Relaxed structures from a DFT study of the threading edge (a-type) dislocation in GaN (P63mc)

They can include metastable forms and reference structures, such as a clean host or a free molecule. Learned potentials proposed many of the starting structures, and made any amorphous part.

A clean dipole's atoms and cell (170 Ga and 170 N atoms), relaxed in r2SCAN:
340
Lattice="27.1054 0 -0.0001 1.511 27.6512 -0.0001 0 0 5.1837" pbc="T T T"
Ga 4.122 4.734 0
Ga 7.868 4.752 0.001
Ga 17.975 9.808 0.001
Ga 21.075 9.773 0.001
Ga 14.911 9.945 0.001
Ga 24.166 9.851 0.002
Ga 27.196 10.045 0.001
Ga 11.896 10.132 0.001
Ga 19.52 12.544 0.002
Ga 22.581 12.566 0.002
Ga 16.497 12.695 0.001
Ga 25.589 12.766 0
Ga 13.503 12.898 0.001
Ga 10.528 13.125 0
Ga 7.515 13.287 -0.001
Ga 21.039 15.258 0
Ga 18.054 15.423 0
Ga 24.02 15.467 0
Ga 15.081 15.666 0.001
Ga 26.98 15.768 0
Ga 12.082 15.865 0.002
Ga 2.895 15.974 0.002
Ga 9.048 16.016 0.003
Ga 5.97 16.057 0.002
Ga 16.736 18.418 0.005
Ga 25.326 18.478 0.005
Ga 13.704 18.607 0.004
Ga 1.27 18.684 0.004
Ga 10.626 18.748 0.003
Ga 4.377 18.796 0.003
Ga 7.508 18.816 0.002
Ga 18.852 21.112 0.001
Ga 23.209 21.134 0
Ga 12.342 21.448 0
Ga 2.653 21.489 -0.001
Ga 9.119 21.542 0
Ga 5.892 21.558 0
Ga 21.032 23.699 0.005
Ga 17.528 23.896 0.004
Ga 24.544 23.915 0.004
Ga 14.146 24.077 0
Ga 27.947 24.1 0
Ga 15.942 26.661 0.001
Ga 26.139 26.665 0.001
Ga 2.442 26.841 0
Ga 12.555 26.838 0
N 17.978 9.816 1.946
N 21.078 9.779 1.945
N 24.171 9.859 1.945
N 14.907 9.956 1.948
N 11.879 10.147 1.946
N 27.212 10.054 1.943
N 3.036 10.377 1.924
N 8.944 10.419 1.925
N 5.989 10.651 1.901
N 19.527 12.561 1.937
N 22.574 12.582 1.937
N 16.504 12.706 1.942
N 25.583 12.776 1.939
N 13.51 12.918 1.945
N 1.437 13.068 1.938
N 10.534 13.137 1.939
N 4.439 13.294 1.93
N 7.527 13.316 1.931
N 21.038 15.293 1.92
N 18.048 15.43 1.933
N 24.023 15.472 1.932
N 15.084 15.687 1.945
N 26.974 15.784 1.941
N 12.089 15.882 1.944
N 2.887 15.991 1.94
N 9.059 16.033 1.942
N 5.97 16.07 1.941
N 19.574 18.11 1.911
N 22.488 18.127 1.91
N 16.694 18.442 1.942
N 25.365 18.498 1.94
N 13.686 18.623 1.946
N 1.285 18.696 1.944
N 4.383 18.802 1.946
N 7.511 18.822 1.947
N 10.624 18.759 1.947
N 18.59 21.155 1.93
N 23.465 21.175 1.929
N 15.493 21.3 1.95
N 26.579 21.342 1.949
N 19.522 1.532 1.963
N 16.193 1.588 1.965
N 22.858 1.574 1.964
N 12.819 1.746 1.964
N 26.251 1.726 1.964
N 2.56 1.909 1.967
N 9.423 1.924 1.967
N 5.996 2.086 1.974
N 17.882 4.279 1.959
N 21.165 4.264 1.959
N 24.473 4.335 1.96
N 14.587 4.372 1.961
N 0.731 4.494 1.963
N 11.243 4.535 1.964
N 4.168 4.707 1.972
N 7.819 4.726 1.973
N 19.525 7.01 1.954
N 22.734 7.031 1.954
N 16.323 7.075 1.955
N 25.956 7.144 1.954
N 13.121 7.213 1.956
N 2.094 7.36 1.952
N 9.893 7.413 1.954
N 5.212 7.796 1.951
N 6.781 7.807 1.952
N 12.317 21.448 1.953
N 2.678 21.484 1.952
N 9.115 21.538 1.954
N 5.899 21.551 1.953
N 21.032 23.639 1.981
N 17.514 23.885 1.969
N 24.557 23.9 1.968
N 14.138 24.062 1.961
N 27.955 24.081 1.961
N 4.198 24.223 1.96
N 10.81 24.211 1.961
N 7.508 24.268 1.96
N 19.351 26.461 1.97
N 22.715 26.461 1.97
N 15.941 26.637 1.965
N 26.141 26.636 1.965
N 2.443 26.813 1.964
N 12.555 26.814 1.964
N 5.831 26.967 1.966
N 9.181 26.967 1.966
Ga 19.916 19.935 2.495
Ga 22.142 19.951 2.494
Ga 17.851 0.674 2.591
Ga 21.193 0.672 2.591
Ga 14.473 0.827 2.592
Ga 24.586 0.823 2.592
Ga 0.888 0.999 2.593
Ga 11.086 1.003 2.593
Ga 4.309 1.17 2.591
Ga 7.681 1.172 2.591
Ga 16.218 3.438 2.591
Ga 19.521 3.381 2.591
Ga 22.831 3.422 2.591
Ga 12.882 3.588 2.592
Ga 26.186 3.564 2.592
Ga 2.484 3.75 2.596
Ga 9.5 3.768 2.596
Ga 5.996 3.966 2.597
Ga 17.909 6.123 2.592
Ga 21.136 6.107 2.592
Ga 14.686 6.217 2.592
Ga 24.375 6.176 2.591
Ga 0.53 6.332 2.591
Ga 11.45 6.378 2.591
Ga 3.819 6.531 2.592
Ga 8.175 6.553 2.593
Ga 19.52 8.848 2.594
Ga 16.402 8.917 2.595
Ga 22.651 8.868 2.594
Ga 25.758 8.98 2.596
Ga 13.324 9.058 2.596
Ga 1.701 9.186 2.596
Ga 10.292 9.247 2.597
Ga 4.612 9.553 2.59
Ga 7.379 9.57 2.589
Ga 17.98 11.649 2.595
Ga 21.058 11.608 2.594
Ga 24.132 11.69 2.594
Ga 14.946 11.8 2.594
Ga 27.153 11.896 2.592
Ga 11.947 11.998 2.593
Ga 3.008 12.198 2.592
Ga 8.974 12.241 2.592
Ga 5.989 12.407 2.592
Ga 19.513 14.378 2.591
Ga 22.575 14.398 2.591
Ga 16.5 14.539 2.592
Ga 25.583 14.607 2.591
Ga 13.525 14.766 2.592
Ga 1.438 14.899 2.592
Ga 10.53 14.97 2.593
Ga 4.447 15.099 2.594
Ga 7.508 15.12 2.594
Ga 21.037 17.09 2.576
Ga 18.058 17.248 2.588
Ga 24.014 17.289 2.587
Ga 15.131 17.533 2.592
Ga 26.938 17.619 2.592
Ga 12.116 17.719 2.593
Ga 2.861 17.814 2.594
Ga 5.953 17.891 2.593
Ga 9.053 17.857 2.593
Ga 16.984 20.263 2.588
Ga 25.081 20.313 2.587
Ga 13.86 20.454 2.587
Ga 28.222 20.519 2.587
Ga 4.307 20.629 2.589
Ga 10.693 20.589 2.589
Ga 7.505 20.651 2.59
Ga 19.16 22.913 2.593
Ga 22.906 22.931 2.592
Ga 15.764 23.12 2.585
Ga 26.317 23.156 2.586
Ga 2.562 23.312 2.588
Ga 12.435 23.279 2.588
Ga 5.865 23.384 2.589
Ga 9.145 23.372 2.589
Ga 21.032 25.545 2.588
Ga 17.6 25.719 2.591
Ga 24.472 25.731 2.591
Ga 14.207 25.896 2.591
Ga 27.885 25.911 2.591
Ga 4.168 26.062 2.59
Ga 7.507 26.111 2.59
Ga 10.838 26.052 2.59
N 17.913 6.127 4.545
N 21.129 6.113 4.545
N 14.711 6.217 4.545
N 24.35 6.181 4.544
N 0.449 6.323 4.541
N 11.535 6.364 4.542
N 3.562 6.489 4.521
N 8.438 6.51 4.522
N 19.517 8.843 4.539
N 16.404 8.906 4.539
N 22.645 8.862 4.538
N 13.342 9.042 4.538
N 25.743 8.969 4.536
N 1.663 9.166 4.532
N 10.334 9.223 4.534
N 4.54 9.538 4.502
N 7.454 9.555 4.503
N 17.969 11.632 4.533
N 21.057 11.595 4.533
N 24.141 11.673 4.532
N 14.939 11.783 4.536
N 27.159 11.881 4.533
N 11.943 11.978 4.537
N 3.005 12.192 4.524
N 8.98 12.235 4.525
N 5.99 12.371 4.512
N 19.501 14.349 4.523
N 22.589 14.37 4.522
N 16.494 14.527 4.531
N 25.591 14.597 4.529
N 13.518 14.747 4.537
N 1.445 14.889 4.531
N 10.524 14.958 4.534
N 4.454 15.083 4.529
N 7.501 15.104 4.529
N 21.039 17.014 4.493
N 18.084 17.245 4.517
N 23.992 17.288 4.516
N 15.149 17.518 4.538
N 26.921 17.611 4.535
N 12.121 17.709 4.54
N 2.857 17.806 4.537
N 9.05 17.848 4.538
N 5.949 17.885 4.537
N 20.246 19.858 4.544
N 21.815 19.869 4.543
N 17.135 20.251 4.545
N 24.934 20.304 4.544
N 13.907 20.451 4.548
N 28.177 20.521 4.546
N 4.293 20.634 4.545
N 10.705 20.59 4.546
N 7.503 20.655 4.545
N 17.847 0.697 4.558
N 21.196 0.698 4.558
N 14.472 0.851 4.556
N 24.585 0.852 4.555
N 0.887 1.028 4.557
N 11.087 1.027 4.557
N 4.313 1.203 4.562
N 7.677 1.203 4.562
N 19.52 3.396 4.552
N 22.829 3.442 4.552
N 16.218 3.454 4.552
N 12.89 3.602 4.553
N 26.178 3.584 4.553
N 2.47 3.765 4.56
N 9.513 3.779 4.561
N 5.996 4.026 4.573
N 19.209 22.939 4.565
N 22.859 22.958 4.563
N 15.785 23.129 4.556
N 26.297 23.17 4.555
N 2.555 23.33 4.552
N 12.441 23.293 4.553
N 5.863 23.4 4.551
N 9.146 23.386 4.551
N 21.032 25.578 4.565
N 17.605 25.74 4.559
N 24.467 25.756 4.558
N 14.209 25.918 4.556
N 27.882 25.939 4.555
N 4.17 26.09 4.556
N 7.506 26.133 4.555
N 10.835 26.076 4.556
Ga 4.885 7.714 5.086
Ga 7.112 7.73 5.087
Ga 16.19 1.613 5.182
Ga 19.521 1.554 5.182
Ga 22.86 1.603 5.182
Ga 12.821 1.769 5.183
Ga 26.248 1.753 5.183
Ga 2.556 1.934 5.183
Ga 9.428 1.945 5.183
Ga 5.996 2.12 5.18
Ga 17.882 4.293 5.181
Ga 21.163 4.28 5.181
Ga 14.593 4.385 5.18
Ga 24.466 4.353 5.18
Ga 0.711 4.508 5.178
Ga 11.264 4.545 5.177
Ga 19.523 7.014 5.182
Ga 22.721 7.035 5.181
Ga 16.335 7.076 5.181
Ga 25.911 7.146 5.179
Ga 13.168 7.211 5.179
Ga 1.947 7.352 5.179
Ga 10.043 7.401 5.18
Ga 3.013 10.375 5.179
Ga 8.97 10.416 5.179
Ga 5.991 10.575 5.168
Ga 1.445 13.058 5.183
Ga 4.452 13.266 5.183
Ga 19.649 18.094 5.181
Ga 22.416 18.111 5.181
Ga 15.578 21.287 5.183
Ga 26.498 21.333 5.182
Ga 4.197 24.242 5.183
Ga 10.81 24.227 5.183
Ga 7.507 24.284 5.183
Ga 19.347 26.493 5.182
Ga 22.719 26.495 5.182
Ga 5.835 26.992 5.182
Ga 9.177 26.991 5.182

A clean dipole's atoms and cell (170 Ga and 170 N atoms), relaxed in r2SCAN:
340
Lattice="27.1075 0 -0.0001 1.6682 27.6389 -0.0003 0 0 5.1837" pbc="T T T"
Ga 19.482 0.194 0
Ga 22.84 0.232 -0.001
Ga 16.121 0.285 0
Ga 12.719 0.48 0
Ga 9.315 0.666 -0.001
Ga 18.454 19.75 0.001
Ga 15.441 19.963 0
Ga 12.342 20.103 0
Ga 21.129 22.327 0.042
Ga 24.717 22.529 0.002
Ga 17.569 22.564 0.003
Ga 19.437 25.134 0.005
Ga 22.846 25.109 0.005
Ga 16.012 25.343 0.002
Ga 26.278 25.281 0.001
Ga 2.574 25.457 -0.001
Ga 12.624 25.532 -0.001
Ga 21.164 19.182 0.124
N 18.025 8.425 1.946
N 21.159 8.38 1.945
N 24.297 8.43 1.945
N 14.93 8.562 1.945
N 27.404 8.573 1.943
N 3.318 8.798 1.934
N 11.913 8.777 1.937
N 6.134 9.195 1.885
N 9.095 9.175 1.888
N 19.626 11.174 1.937
N 22.694 11.172 1.936
N 16.586 11.306 1.938
N 25.74 11.304 1.937
N 1.625 11.536 1.936
N 13.597 11.529 1.938
N 4.56 11.83 1.92
N 10.667 11.818 1.922
N 7.618 11.943 1.916
N 21.159 13.918 1.925
N 18.144 14.031 1.93
N 24.178 14.02 1.928
N 15.176 14.287 1.937
N 27.149 14.281 1.936
N 3.02 14.525 1.932
N 12.201 14.523 1.934
N 6.071 14.661 1.931
N 9.158 14.66 1.931
N 19.674 16.714 1.913
N 22.645 16.697 1.911
N 16.752 17.039 1.936
N 25.568 17.02 1.933
N 1.456 17.245 1.938
N 13.76 17.256 1.939
N 4.514 17.386 1.939
N 7.613 17.434 1.939
N 10.71 17.391 1.94
N 21.166 19.478 1.917
N 18.42 19.778 1.931
N 23.898 19.754 1.928
N 15.423 19.976 1.941
N 26.891 19.95 1.938
N 2.881 20.088 1.943
N 12.335 20.108 1.945
N 6.031 20.167 1.945
N 9.193 20.174 1.946
N 19.482 0.17 1.967
N 22.837 0.203 1.966
N 16.125 0.257 1.967
N 26.235 0.344 1.963
N 12.723 0.449 1.967
N 2.537 0.518 1.964
N 9.317 0.644 1.97
N 5.942 0.67 1.97
N 17.84 2.917 1.961
N 21.154 2.889 1.96
N 24.484 2.947 1.96
N 14.499 3.033 1.963
N 0.751 3.084 1.961
N 11.097 3.233 1.968
N 4.169 3.272 1.966
N 7.635 3.445 1.981
N 19.528 5.624 1.955
N 22.788 5.631 1.954
N 16.265 5.696 1.957
N 26.069 5.716 1.956
N 12.963 5.848 1.962
N 2.288 5.876 1.96
N 5.704 6.15 1.971
N 9.56 6.12 1.973
N 21.133 22.315 2
N 17.565 22.54 1.968
N 24.722 22.503 1.966
N 14.189 22.746 1.959
N 28.117 22.698 1.956
N 4.328 22.833 1.955
N 7.614 22.892 1.955
N 10.891 22.864 1.956
N 19.441 25.11 1.976
N 22.844 25.084 1.975
N 26.276 25.247 1.965
N 16.015 25.313 1.967
N 2.573 25.425 1.961
N 12.626 25.507 1.964
N 5.943 25.563 1.962
N 9.282 25.596 1.963
Ga 19.491 2.021 2.591
Ga 16.149 2.107 2.591
Ga 22.828 2.051 2.59
Ga 26.199 2.182 2.591
Ga 12.761 2.296 2.594
Ga 2.496 2.358 2.594
Ga 5.927 2.53 2.597
Ga 9.336 2.505 2.597
Ga 21.158 4.731 2.59
Ga 17.879 4.76 2.59
Ga 24.446 4.787 2.589
Ga 0.662 4.918 2.59
Ga 14.579 4.875 2.59
Ga 4.057 5.11 2.594
Ga 11.204 5.075 2.595
Ga 7.644 5.312 2.633
Ga 16.43 7.535 2.591
Ga 19.577 7.464 2.591
Ga 22.743 7.47 2.59
Ga 25.899 7.552 2.59
Ga 1.901 7.699 2.591
Ga 13.331 7.676 2.592
Ga 4.912 7.911 2.59
Ga 10.319 7.888 2.592
Ga 21.16 10.212 2.589
Ga 18.068 10.26 2.59
Ga 24.254 10.263 2.59
Ga 15.02 10.403 2.59
Ga 27.31 10.411 2.589
Ga 3.196 10.638 2.585
Ga 12.03 10.622 2.586
Ga 6.114 10.984 2.584
Ga 9.114 10.97 2.585
Ga 19.622 12.995 2.587
Ga 22.695 12.993 2.586
Ga 16.589 13.139 2.587
Ga 25.735 13.135 2.586
Ga 1.607 13.379 2.585
Ga 13.614 13.376 2.586
Ga 4.58 13.641 2.587
Ga 10.645 13.632 2.588
Ga 7.615 13.742 2.587
Ga 21.156 15.721 2.58
Ga 24.193 15.836 2.581
Ga 18.127 15.85 2.582
Ga 15.187 16.133 2.586
Ga 27.137 16.124 2.585
Ga 3.023 16.352 2.588
Ga 12.198 16.352 2.589
Ga 6.075 16.48 2.588
Ga 9.151 16.479 2.589
Ga 19.71 18.522 2.567
Ga 22.609 18.499 2.565
Ga 16.852 18.885 2.588
Ga 25.463 18.862 2.586
Ga 1.373 19.079 2.588
Ga 13.839 19.092 2.589
Ga 4.476 19.215 2.588
Ga 10.747 19.221 2.589
Ga 7.614 19.263 2.588
Ga 19.216 21.494 2.577
Ga 23.067 21.46 2.577
Ga 26.492 21.75 2.579
Ga 15.804 21.782 2.581
Ga 2.708 21.911 2.584
Ga 12.503 21.934 2.585
Ga 5.986 21.997 2.586
Ga 9.243 22.005 2.587
Ga 21.139 24.183 2.59
Ga 24.603 24.333 2.588
Ga 17.678 24.374 2.588
Ga 28.022 24.524 2.588
Ga 14.275 24.581 2.589
Ga 4.287 24.666 2.588
Ga 7.618 24.729 2.589
Ga 10.933 24.701 2.589
Ga 22.831 26.946 2.591
Ga 19.458 26.972 2.591
Ga 26.234 27.086 2.591
Ga 16.054 27.158 2.591
Ga 2.536 27.259 2.591
Ga 5.933 27.407 2.591
Ga 9.291 27.445 2.592
Ga 12.652 27.354 2.592
Ga 7.609 8.457 2.715
N 21.159 4.746 4.547
N 17.882 4.775 4.548
N 24.444 4.806 4.547
N 0.656 4.941 4.548
N 16.438 7.531 4.537
N 19.58 7.464 4.538
N 22.741 7.472 4.537
N 25.891 7.551 4.535
N 1.882 7.688 4.53
N 13.35 7.662 4.532
N 4.875 7.884 4.519
N 10.353 7.861 4.522
N 7.607 8.16 4.508
N 18.063 10.248 4.532
N 21.159 10.204 4.531
N 24.259 10.253 4.531
N 15.013 10.383 4.531
N 27.317 10.393 4.529
N 3.205 10.618 4.525
N 12.021 10.6 4.527
N 6.128 10.942 4.502
N 9.098 10.925 4.504
N 19.615 12.979 4.523
N 22.701 12.978 4.523
N 16.571 13.116 4.526
N 25.752 13.113 4.524
N 1.624 13.357 4.527
N 13.597 13.351 4.529
N 4.595 13.618 4.52
N 10.629 13.607 4.521
N 7.614 13.721 4.516
N 21.155 15.696 4.509
N 18.106 15.821 4.514
N 24.212 15.808 4.512
N 15.176 16.109 4.53
N 27.147 16.102 4.528
N 3.033 16.335 4.529
N 12.187 16.333 4.53
N 6.079 16.466 4.528
N 9.147 16.465 4.528
N 22.638 18.443 4.477
N 19.677 18.464 4.481
N 25.455 18.841 4.526
N 16.86 18.862 4.529
N 1.369 19.066 4.535
N 13.843 19.077 4.537
N 4.475 19.209 4.537
N 10.747 19.213 4.537
N 7.614 19.259 4.537
N 2.704 21.923 4.548
N 12.508 21.942 4.549
N 5.985 22.008 4.546
N 9.245 22.014 4.547
N 19.491 2.042 4.555
N 16.147 2.131 4.556
N 22.83 2.076 4.554
N 26.2 2.214 4.552
N 12.759 2.325 4.559
N 2.497 2.391 4.557
N 9.332 2.529 4.568
N 5.929 2.554 4.567
N 14.584 4.892 4.551
N 4.051 5.136 4.558
N 11.208 5.099 4.559
N 7.64 5.323 4.592
N 19.213 21.518 4.565
N 23.069 21.489 4.563
N 15.81 21.791 4.554
N 26.486 21.762 4.552
N 21.138 24.194 4.573
N 17.676 24.405 4.56
N 24.604 24.367 4.558
N 14.274 24.606 4.555
N 28.022 24.555 4.553
N 4.289 24.691 4.552
N 7.619 24.75 4.552
N 10.933 24.721 4.553
N 19.456 26.995 4.562
N 22.831 26.969 4.561
N 26.236 27.12 4.555
N 16.05 27.19 4.558
N 2.538 27.295 4.555
N 5.936 27.435 4.557
N 12.648 27.382 4.559
N 9.291 27.468 4.558
Ga 26.237 0.379 5.183
Ga 2.539 0.553 5.183
Ga 5.942 0.693 5.183
Ga 17.84 2.937 5.181
Ga 21.155 2.909 5.181
Ga 24.486 2.973 5.18
Ga 0.751 3.115 5.18
Ga 14.498 3.058 5.181
Ga 4.17 3.306 5.18
Ga 11.095 3.265 5.18
Ga 7.635 3.456 5.182
Ga 19.53 5.633 5.179
Ga 22.787 5.642 5.178
Ga 16.269 5.704 5.177
Ga 26.065 5.728 5.176
Ga 2.281 5.889 5.171
Ga 12.969 5.857 5.172
Ga 9.557 6.144 5.169
Ga 5.706 6.179 5.168
Ga 18.026 8.418 5.181
Ga 21.159 8.376 5.18
Ga 24.297 8.424 5.179
Ga 14.933 8.547 5.181
Ga 27.4 8.559 5.179
Ga 3.309 8.777 5.177
Ga 11.921 8.754 5.179
Ga 6.164 9.139 5.156
Ga 9.062 9.117 5.158
Ga 19.621 11.159 5.181
Ga 22.698 11.159 5.18
Ga 16.575 11.286 5.181
Ga 25.75 11.286 5.18
Ga 1.636 11.514 5.176
Ga 13.586 11.506 5.178
Ga 4.58 11.802 5.173
Ga 10.646 11.788 5.174
Ga 7.617 11.918 5.171
Ga 21.158 13.896 5.179
Ga 18.128 14.007 5.18
Ga 24.193 13.997 5.179
Ga 15.159 14.263 5.178
Ga 27.165 14.259 5.176
Ga 3.037 14.504 5.178
Ga 12.184 14.5 5.179
Ga 6.078 14.646 5.178
Ga 9.15 14.644 5.178
Ga 19.659 16.669 5.178
Ga 22.659 16.655 5.176
Ga 16.743 17.017 5.178
Ga 25.576 17 5.177
Ga 1.463 17.227 5.181
Ga 13.752 17.236 5.182
Ga 4.518 17.375 5.181
Ga 7.613 17.427 5.181
Ga 10.705 17.379 5.182
Ga 23.861 19.728 5.182
Ga 26.871 19.94 5.183
Ga 2.874 20.086 5.182
Ga 6.03 20.169 5.182
Ga 9.195 20.175 5.182
Ga 28.111 22.72 5.181
Ga 14.194 22.764 5.182
Ga 4.327 22.851 5.181
Ga 7.615 22.908 5.181
Ga 10.894 22.879 5.182
Ga 5.945 25.588 5.182
Ga 9.282 25.618 5.183
